Relaxed structures: AgAlSe2O8

Hydrostatic pressure was applied to AgAlSe2O8. The atoms and the lattice relaxed at each pressure.

AgAlSe2O8 (C2/m), relaxed in HSE06 (VASP):
{"group": "C2/m", "cell": {"a": 8.236, "b": 5.3, "c": 7.61, "beta": 91.74}, "sites": [["Ag", "2a", 0, 0, 0], ["Al", "2c", 0, 0, 0.5], ["O", "4i", 0.2207, 0, 0.4574], ["O", "4i", 0.2311, 0.5, 0.8991], ["O", "8j", 0.0332, 0.2498, 0.6798], ["Se", "4i", 0.1517, 0.5, 0.7031]]}

AgAlSe2O8 (C2/m), relaxed in PBEsol (VASP):
{"group": "C2/m", "cell": {"a": 8.157, "b": 5.34, "c": 7.244, "beta": 90.43}, "sites": [["Ag", "2a", 0, 0, 0], ["Al", "2c", 0, 0, 0.5], ["O", "4i", 0.2261, 0, 0.4659], ["O", "4i", 0.2284, 0.5, 0.9183], ["O", "8j", 0.0233, 0.2474, 0.6913], ["Se", "4i", 0.1461, 0.5, 0.7122]]}

AgAlSe2O8 (C2/m), at 2 GPa, relaxed in HSE06 (VASP):
{"group": "C2/m", "cell": {"a": 8.067, "b": 5.296, "c": 7.213, "beta": 92.66}, "sites": [["Ag", "2a", 0, 0, 0], ["Al", "2c", 0, 0, 0.5], ["O", "4i", 0.2063, 0.5, 0.0817], ["O", "4i", 0.2276, 0, 0.5393], ["O", "8j", 0.0164, 0.2491, 0.31], ["Se", "4i", 0.1357, 0.5, 0.286]]}

AgAlSe2O8 (C2/m), at 2 GPa, relaxed in PBEsol (VASP):
{"group": "C2/m", "cell": {"a": 7.99, "b": 5.336, "c": 6.997, "beta": 92.74}, "sites": [["Ag", "2a", 0, 0, 0], ["Al", "2c", 0, 0, 0.5], ["O", "4i", 0.21, 0.5, 0.0688], ["O", "4i", 0.2315, 0, 0.5308], ["O", "8j", 0.0098, 0.2468, 0.302], ["Se", "4i", 0.1338, 0.5, 0.2804]]}

AgAlSe2O8 (C2/m), at 2 GPa, relaxed in r2SCAN (VASP):
{"group": "C2/m", "cell": {"a": 7.971, "b": 5.314, "c": 7.054, "beta": 94.09}, "sites": [["Ag", "2a", 0, 0, 0], ["Al", "2c", 0, 0, 0.5], ["O", "4i", 0.1996, 0.5, 0.0721], ["O", "4i", 0.2314, 0, 0.5341], ["O", "8j", 0.0074, 0.2479, 0.3048], ["Se", "4i", 0.1293, 0.5, 0.2813]]}

AgAlSe2O8 (C2/m), at 4 GPa, relaxed in HSE06 (VASP):
{"group": "C2/m", "cell": {"a": 7.949, "b": 5.288, "c": 7.059, "beta": 94.19}, "sites": [["Ag", "2a", 0, 0, 0], ["Al", "2c", 0, 0, 0.5], ["O", "4i", 0.1982, 0.5, 0.0746], ["O", "4i", 0.2313, 0, 0.536], ["O", "8j", 0.0085, 0.249, 0.306], ["Se", "4i", 0.129, 0.5, 0.2822]]}

AgAlSe2O8 (C2/m), at 4 GPa, relaxed in PBEsol (VASP):
{"group": "C2/m", "cell": {"a": 7.867, "b": 5.328, "c": 6.883, "beta": 94.09}, "sites": [["Ag", "2a", 0, 0, 0], ["Al", "2c", 0, 0, 0.5], ["O", "4i", 0.2025, 0.5, 0.0635], ["O", "4i", 0.2349, 0, 0.5274], ["O", "8j", 0.0023, 0.2466, 0.299], ["Se", "4i", 0.1275, 0.5, 0.2775]]}

AgAlSe2O8 (C2/m), at 4 GPa, relaxed in r2SCAN (VASP):
{"group": "C2/m", "cell": {"a": 7.864, "b": 5.305, "c": 6.952, "beta": 95.0}, "sites": [["Ag", "2a", 0, 0, 0], ["Al", "2c", 0, 0, 0.5], ["O", "4i", 0.1955, 0.5, 0.0682], ["O", "4i", 0.2343, 0, 0.5306], ["O", "8j", 0.0015, 0.2478, 0.3022], ["Se", "4i", 0.1247, 0.5, 0.2793]]}

AgAlSe2O8 (C2/m), at 6 GPa, relaxed in HSE06 (VASP):
{"group": "C2/m", "cell": {"a": 7.845, "b": 5.28, "c": 6.955, "beta": 95.05}, "sites": [["Ag", "2a", 0, 0, 0], ["Al", "2c", 0, 0, 0.5], ["O", "4i", 0.1945, 0.5, 0.0707], ["O", "4i", 0.2341, 0, 0.5326], ["O", "8j", 0.0028, 0.2489, 0.3034], ["Se", "4i", 0.1246, 0.5, 0.2801]]}

AgAlSe2O8 (C2/m), at 6 GPa, relaxed in PBEsol (VASP):
{"group": "C2/m", "cell": {"a": 7.761, "b": 5.32, "c": 6.804, "beta": 94.96}, "sites": [["Ag", "2a", 0, 0, 0], ["Al", "2c", 0, 0, 0.5], ["O", "4i", 0.1985, 0.5, 0.0606], ["O", "4i", 0.2377, 0, 0.5242], ["O", "8j", 0.0035, 0.2465, 0.7029], ["Se", "4i", 0.123, 0.5, 0.276]]}

AgAlSe2O8 (C2/m), at 6 GPa, relaxed in r2SCAN (VASP):
{"group": "C2/m", "cell": {"a": 7.769, "b": 5.296, "c": 6.873, "beta": 95.67}, "sites": [["Ag", "2a", 0, 0, 0], ["Al", "2c", 0, 0, 0.5], ["O", "4i", 0.193, 0.5, 0.0656], ["O", "4i", 0.2367, 0, 0.5274], ["O", "8j", 0.0034, 0.2478, 0.6997], ["Se", "4i", 0.1211, 0.5, 0.2779]]}
